Relaxed surfaces of Li2MnSiO4 (Pmn21)

Miller indices refer to the conventional cell with roughly a = 6.3 Å, b = 5.4 Å, c = 5.0 Å. A slab's termination, or an adsorbate's site, needn't be the most stable one. Unless it was free, the lattice is the bulk crystal's, which may come from another functional.

A (110) slab with OH added as an adsorbate (1 H, 16 Li, 8 Mn, 33 O and 8 Si atoms, net moment 1 μB), relaxed in r2SCAN+U with the first 20 atoms held:
66
Lattice="8.2698 0 0 0 9.9364 0 0 0 21.7864" pbc="T T F"
Mn 3.043 0.014 6.101
O 2.869 1.994 6.125
Mn 3.051 4.987 6.101
O 2.873 6.966 6.127
Li 4.713 2.503 6.369
Li 4.713 7.477 6.366
O 4.897 4.366 6.453
O 4.893 9.339 6.454
Li 0.058 0.006 7.046
Li 0.064 4.969 7.047
O 0.316 1.818 7.06
O 0.317 6.781 7.053
Si 1.77 2.431 7.288
O 1.734 4.086 7.287
Si 1.768 7.398 7.288
O 1.727 9.053 7.289
O 5.466 1.614 7.84
O 5.466 6.581 7.832
Si 5.443 4.947 7.885
Si 5.439 9.916 7.887
Li 7.196 2.424 8.16
O 6.942 4.381 8.189
Li 7.202 7.376 8.174
O 6.934 9.328 8.169
O 2.357 1.932 8.757
O 2.358 6.915 8.756
Li 2.464 4.921 8.972
Li 2.45 9.896 9.032
O 4.418 4.499 9.089
O 4.409 9.454 9.09
Mn 4.248 2.44 9.308
Mn 4.266 7.379 9.312
Mn 7.773 4.884 10.009
Mn 7.726 9.849 9.979
O 7.568 1.993 10.098
O 7.623 6.955 10.205
Li 1.24 2.403 10.284
Li 1.302 7.427 10.291
O 1.422 4.385 10.47
O 1.358 9.498 10.592
O 5.061 1.862 11.102
Li 4.907 4.88 11.102
O 5.077 6.839 11.117
Li 4.799 9.877 11.099
Si 6.577 2.387 11.34
Si 6.585 7.392 11.409
O 6.644 4.008 11.533
O 6.525 9.023 11.451
Si 2.102 4.875 11.892
O 2.123 6.535 11.923
Si 1.864 0.002 12.111
O 3.527 4.209 12.093
Li 3.69 7.595 12.209
O 1.726 1.681 12.259
Li 3.606 2.386 12.276
O 3.385 9.463 12.263
O 7.187 1.654 12.694
O 7.13 6.799 12.834
Li 7.32 9.763 12.966
O 1.052 4.472 13.101
Li 7.21 4.928 13.178
Mn 0.754 7.269 13.188
O 0.853 9.254 13.208
Mn 0.382 2.71 13.254
O 7.519 3.485 14.524
H 6.767 2.895 14.632

A (110) slab with O added as an adsorbate (16 Li, 8 Mn, 33 O and 8 Si atoms), relaxed in r2SCAN+U with the first 20 atoms held:
65
Lattice="8.2698 0 0 0 9.9364 0 0 0 21.7864" pbc="T T F"
Mn 3.043 0.014 6.101
O 2.869 1.994 6.125
Mn 3.051 4.987 6.101
O 2.873 6.966 6.127
Li 4.713 2.503 6.369
Li 4.713 7.477 6.366
O 4.897 4.366 6.453
O 4.893 9.339 6.454
Li 0.058 0.006 7.046
Li 0.064 4.969 7.047
O 0.316 1.818 7.06
O 0.317 6.781 7.053
Si 1.77 2.431 7.288
O 1.734 4.086 7.287
Si 1.768 7.398 7.288
O 1.727 9.053 7.289
O 5.466 1.614 7.84
O 5.466 6.581 7.832
Si 5.443 4.947 7.885
Si 5.439 9.916 7.887
Li 7.2 2.432 8.181
O 6.942 4.381 8.202
Li 7.204 7.378 8.185
O 6.936 9.334 8.167
O 2.356 1.94 8.758
O 2.34 6.884 8.755
Li 2.45 4.898 8.999
Li 2.456 9.89 9.001
O 4.409 4.486 9.08
O 4.389 9.475 9.073
Mn 4.259 2.42 9.316
Mn 4.233 7.412 9.281
Mn 7.794 9.907 9.936
Mn 7.773 4.887 10.025
O 7.628 2.035 10.204
O 7.626 6.945 10.226
Li 1.303 2.377 10.326
Li 1.284 7.404 10.327
O 1.401 9.387 10.515
O 1.398 4.35 10.612
Li 4.907 4.898 11.001
O 5.069 6.851 11.038
O 5.099 1.882 11.099
Li 4.801 9.879 11.062
O 6.52 9.106 11.316
Si 6.595 2.437 11.422
Si 6.547 7.476 11.358
O 6.609 4.074 11.542
Si 2.164 4.894 11.95
O 2.065 6.51 12.017
Si 1.968 9.799 12.018
O 1.988 1.533 12.079
O 3.593 4.24 12.113
Li 3.721 7.448 12.247
O 3.452 9.248 12.204
Li 3.703 2.395 12.251
O 7.119 1.782 12.834
O 6.955 7.02 12.856
Li 7.296 9.798 12.895
Li 6.915 5.16 13.064
O 0.875 9.262 13.132
Mn 0.649 2.395 13.25
O 1.36 4.303 13.373
Mn 0.644 7.245 13.353
O 0.348 5.227 13.935

A (110) slab with O added as an adsorbate (16 Li, 8 Mn, 33 O and 8 Si atoms, net moment 2 μB), relaxed in r2SCAN+U with the first 20 atoms held:
65
Lattice="8.2698 0 0 0 9.9364 0 0 0 21.7864" pbc="T T F"
Mn 3.043 0.014 6.101
O 2.869 1.994 6.125
Mn 3.051 4.987 6.101
O 2.873 6.966 6.127
Li 4.713 2.503 6.369
Li 4.713 7.477 6.366
O 4.897 4.366 6.453
O 4.893 9.339 6.454
Li 0.058 0.006 7.046
Li 0.064 4.969 7.047
O 0.316 1.818 7.06
O 0.317 6.781 7.053
Si 1.77 2.431 7.288
O 1.734 4.086 7.287
Si 1.768 7.398 7.288
O 1.727 9.053 7.289
O 5.466 1.614 7.84
O 5.466 6.581 7.832
Si 5.443 4.947 7.885
Si 5.439 9.916 7.887
Li 7.2 2.423 8.165
O 6.942 4.376 8.165
Li 7.198 7.391 8.165
O 6.935 9.334 8.17
O 2.373 1.936 8.754
O 2.361 6.908 8.755
Li 2.472 4.916 8.972
Li 2.451 9.888 9.002
O 4.418 4.485 9.087
O 4.413 9.463 9.096
Mn 4.272 2.417 9.347
Mn 4.263 7.392 9.311
Mn 7.766 4.936 9.95
Mn 7.731 9.852 9.982
O 7.608 1.999 10.12
O 7.595 6.997 10.19
Li 1.261 2.44 10.268
Li 1.283 7.387 10.293
O 1.395 4.421 10.448
O 1.371 9.405 10.529
Li 4.822 4.895 11.092
O 5.066 6.857 11.12
Li 4.822 9.855 11.12
O 5.135 1.857 11.162
Si 6.638 2.469 11.351
O 6.559 4.092 11.408
Si 6.573 7.413 11.415
O 6.547 9.048 11.494
Si 1.977 4.831 11.935
O 1.991 6.488 12.04
Si 1.925 9.868 12.012
O 1.895 1.61 12.075
O 3.432 4.224 12.143
Li 3.654 7.457 12.243
O 3.4 9.302 12.216
Li 3.692 2.425 12.297
O 7.32 1.907 12.751
O 7.13 6.784 12.82
Li 7.298 4.908 12.926
Li 7.307 0.007 12.957
O 0.851 4.294 13.031
Mn 0.691 7.407 13.235
O 0.844 9.378 13.152
Mn 0.758 2.409 13.403
O 1.089 2.493 14.97

A (110) slab with O2H added as an adsorbate (1 H, 16 Li, 8 Mn, 34 O and 8 Si atoms, net moment 1 μB), relaxed in r2SCAN+U with the first 20 atoms held:
67
Lattice="8.2698 0 0 0 9.9364 0 0 0 21.7864" pbc="T T F"
Mn 3.043 0.014 6.101
O 2.869 1.994 6.125
Mn 3.051 4.987 6.101
O 2.873 6.966 6.127
Li 4.713 2.503 6.369
Li 4.713 7.477 6.366
O 4.897 4.366 6.453
O 4.893 9.339 6.454
Li 0.058 0.006 7.046
Li 0.064 4.969 7.047
O 0.316 1.818 7.06
O 0.317 6.781 7.053
Si 1.77 2.431 7.288
O 1.734 4.086 7.287
Si 1.768 7.398 7.288
O 1.727 9.053 7.289
O 5.466 1.614 7.84
O 5.466 6.581 7.832
Si 5.443 4.947 7.885
Si 5.439 9.916 7.887
Li 7.2 2.425 8.166
O 6.942 4.377 8.172
Li 7.2 7.386 8.17
O 6.936 9.334 8.171
O 2.366 1.937 8.756
O 2.361 6.906 8.752
Li 2.467 4.916 8.988
Li 2.452 9.89 9.004
O 4.417 4.491 9.09
O 4.411 9.461 9.093
Mn 4.265 2.425 9.326
Mn 4.262 7.388 9.309
Mn 7.773 4.915 9.966
Mn 7.74 9.868 9.974
O 7.603 2.009 10.126
O 7.607 6.981 10.189
Li 1.263 2.445 10.287
Li 1.292 7.395 10.283
O 1.404 4.419 10.491
O 1.373 9.408 10.536
O 5.11 1.874 11.133
Li 4.837 4.895 11.115
O 5.074 6.854 11.113
Li 4.823 9.871 11.102
Si 6.619 2.456 11.357
O 6.58 4.082 11.448
Si 6.579 7.414 11.401
O 6.546 9.048 11.464
Si 1.998 4.872 11.965
O 2.043 6.537 11.997
Si 1.929 9.889 12.014
O 1.877 1.627 12.076
O 3.451 4.252 12.189
Li 3.678 7.5 12.221
O 3.412 9.341 12.22
Li 3.667 2.437 12.258
O 7.239 1.833 12.754
O 7.134 6.81 12.82
Li 7.338 4.932 12.946
Li 7.29 9.896 12.953
O 0.912 4.407 13.116
Mn 0.713 7.406 13.189
O 0.858 9.388 13.165
Mn 0.674 2.359 13.401
H 1.75 3.758 15.016
O 0.204 2.675 15.169
O 1.636 2.803 15.21

A (110) slab with O2H added as an adsorbate (1 H, 16 Li, 8 Mn, 34 O and 8 Si atoms, net moment 1 μB), relaxed in r2SCAN+U with the first 20 atoms held:
67
Lattice="8.2698 0 0 0 9.9364 0 0 0 21.7864" pbc="T T F"
Mn 3.043 0.014 6.101
O 2.869 1.994 6.125
Mn 3.051 4.987 6.101
O 2.873 6.966 6.127
Li 4.713 2.503 6.369
Li 4.713 7.477 6.366
O 4.897 4.366 6.453
O 4.893 9.339 6.454
Li 0.058 0.006 7.046
Li 0.064 4.969 7.047
O 0.316 1.818 7.06
O 0.317 6.781 7.053
Si 1.77 2.431 7.288
O 1.734 4.086 7.287
Si 1.768 7.398 7.288
O 1.727 9.053 7.289
O 5.466 1.614 7.84
O 5.466 6.581 7.832
Si 5.443 4.947 7.885
Si 5.439 9.916 7.887
Li 7.2 2.427 8.166
O 6.943 4.377 8.165
Li 7.198 7.392 8.168
O 6.936 9.336 8.171
O 2.376 1.937 8.751
O 2.362 6.9 8.751
Li 2.474 4.914 8.978
Li 2.451 9.888 8.998
O 4.418 4.482 9.091
O 4.412 9.468 9.095
Mn 4.259 7.399 9.309
Mn 4.276 2.407 9.351
Mn 7.778 4.933 9.946
Mn 7.746 9.877 9.969
O 7.616 2.021 10.129
O 7.598 6.989 10.188
Li 1.282 2.439 10.272
Li 1.28 7.396 10.279
O 1.413 4.43 10.485
O 1.37 9.366 10.506
Li 4.812 4.901 11.099
O 5.07 6.861 11.112
Li 4.832 9.866 11.116
O 5.149 1.876 11.167
Si 6.649 2.494 11.366
O 6.555 4.119 11.404
Si 6.574 7.427 11.403
O 6.559 9.063 11.471
O 1.951 1.59 11.959
Si 1.953 4.893 11.969
O 1.985 6.543 12.027
Si 1.953 9.868 11.97
O 3.414 4.291 12.247
Li 3.664 7.459 12.232
O 3.415 9.276 12.186
Li 3.707 2.372 12.328
O 7.347 1.969 12.769
O 7.12 6.819 12.823
Li 7.324 0.063 12.912
Li 7.289 4.948 12.911
O 0.831 4.39 13.081
O 0.863 9.434 13.136
Mn 0.676 7.468 13.214
Mn 0.857 2.441 13.344
H 3.422 3.64 13.973
O 3.456 2.728 14.36
O 2.102 2.478 14.693

A (110) slab with O2H added as an adsorbate (1 H, 16 Li, 8 Mn, 34 O and 8 Si atoms, net moment 1 μB), relaxed in r2SCAN+U with the first 20 atoms held:
67
Lattice="8.2698 0 0 0 9.9364 0 0 0 21.7864" pbc="T T F"
Mn 3.043 0.014 6.101
O 2.869 1.994 6.125
Mn 3.051 4.987 6.101
O 2.873 6.966 6.127
Li 4.713 2.503 6.369
Li 4.713 7.477 6.366
O 4.897 4.366 6.453
O 4.893 9.339 6.454
Li 0.058 0.006 7.046
Li 0.064 4.969 7.047
O 0.316 1.818 7.06
O 0.317 6.781 7.053
Si 1.77 2.431 7.288
O 1.734 4.086 7.287
Si 1.768 7.398 7.288
O 1.727 9.053 7.289
O 5.466 1.614 7.84
O 5.466 6.581 7.832
Si 5.443 4.947 7.885
Si 5.439 9.916 7.887
Li 7.199 2.426 8.168
O 6.943 4.376 8.16
Li 7.198 7.393 8.163
O 6.937 9.335 8.17
O 2.366 6.901 8.749
O 2.372 1.933 8.752
Li 2.475 4.909 8.975
Li 2.454 9.884 9.003
O 4.418 4.484 9.088
O 4.416 9.465 9.098
Mn 4.263 7.395 9.31
Mn 4.27 2.412 9.359
Mn 7.78 4.939 9.934
Mn 7.76 9.876 9.96
O 7.61 2.009 10.136
O 7.613 6.998 10.187
Li 1.279 2.435 10.297
Li 1.295 7.38 10.277
O 1.4 4.426 10.468
O 1.372 9.344 10.536
Li 4.82 4.899 11.09
O 5.089 6.874 11.112
Li 4.859 9.878 11.115
O 5.141 1.879 11.174
Si 6.641 2.498 11.364
O 6.562 4.125 11.388
Si 6.593 7.434 11.404
O 6.592 9.07 11.488
Si 1.992 4.861 11.942
O 1.921 1.59 11.98
O 2.032 6.518 12.008
Si 1.987 9.886 11.966
O 3.435 4.237 12.173
Li 3.688 7.467 12.229
O 3.449 9.295 12.189
Li 3.664 2.413 12.333
O 7.313 1.992 12.785
O 7.14 6.816 12.821
Li 7.363 0.076 12.909
Li 7.286 4.947 12.892
O 0.855 4.393 13.068
Mn 0.713 7.4 13.19
O 0.953 9.385 13.195
Mn 0.772 2.512 13.443
H 1.286 0.438 14.45
O 2.069 2.245 14.758
O 1.064 1.25 15.022

A (110) slab (16 Li, 8 Mn, 32 O and 8 Si atoms), relaxed in r2SCAN+U with the first 20 atoms held:
64
Lattice="8.2698 0 0 0 9.9364 0 0 0 21.7864" pbc="T T F"
Mn 3.043 0.014 6.101
O 2.869 1.994 6.125
Mn 3.051 4.987 6.101
O 2.873 6.966 6.127
Li 4.713 2.503 6.369
Li 4.713 7.477 6.366
O 4.897 4.366 6.453
O 4.893 9.339 6.454
Li 0.058 0.006 7.046
Li 0.064 4.969 7.047
O 0.316 1.818 7.06
O 0.317 6.781 7.053
Si 1.77 2.431 7.288
O 1.734 4.086 7.287
Si 1.768 7.398 7.288
O 1.727 9.053 7.289
O 5.466 1.614 7.84
O 5.466 6.581 7.832
Si 5.443 4.947 7.885
Si 5.439 9.916 7.887
Li 7.201 2.422 8.178
O 6.941 4.373 8.176
Li 7.201 7.389 8.171
O 6.938 9.34 8.175
O 2.363 1.934 8.752
O 2.36 6.9 8.751
Li 2.461 4.917 9.001
Li 2.459 9.887 9.002
O 4.412 4.496 9.088
O 4.409 9.46 9.089
Mn 4.259 2.428 9.314
Mn 4.259 7.391 9.309
Mn 7.772 4.911 9.97
Mn 7.769 9.879 9.969
O 7.618 2.011 10.191
O 7.618 6.979 10.191
Li 1.297 2.434 10.281
Li 1.3 7.4 10.282
O 1.398 4.418 10.531
O 1.396 9.386 10.535
O 5.09 1.888 11.107
Li 4.829 4.907 11.106
O 5.089 6.857 11.104
Li 4.826 9.872 11.106
Si 6.589 2.465 11.393
O 6.562 4.098 11.447
Si 6.588 7.432 11.394
O 6.563 9.066 11.447
O 2.031 1.603 11.997
Si 1.99 4.913 11.995
O 2.027 6.568 11.996
Si 1.992 9.884 11.997
Li 3.7 2.489 12.235
O 3.444 4.302 12.225
Li 3.698 7.453 12.233
O 3.443 9.267 12.228
O 7.134 1.884 12.826
O 7.135 6.852 12.827
Li 7.312 0.022 12.915
Li 7.315 4.99 12.916
Mn 0.711 2.496 13.182
O 0.888 4.474 13.155
Mn 0.711 7.475 13.178
O 0.887 9.453 13.159
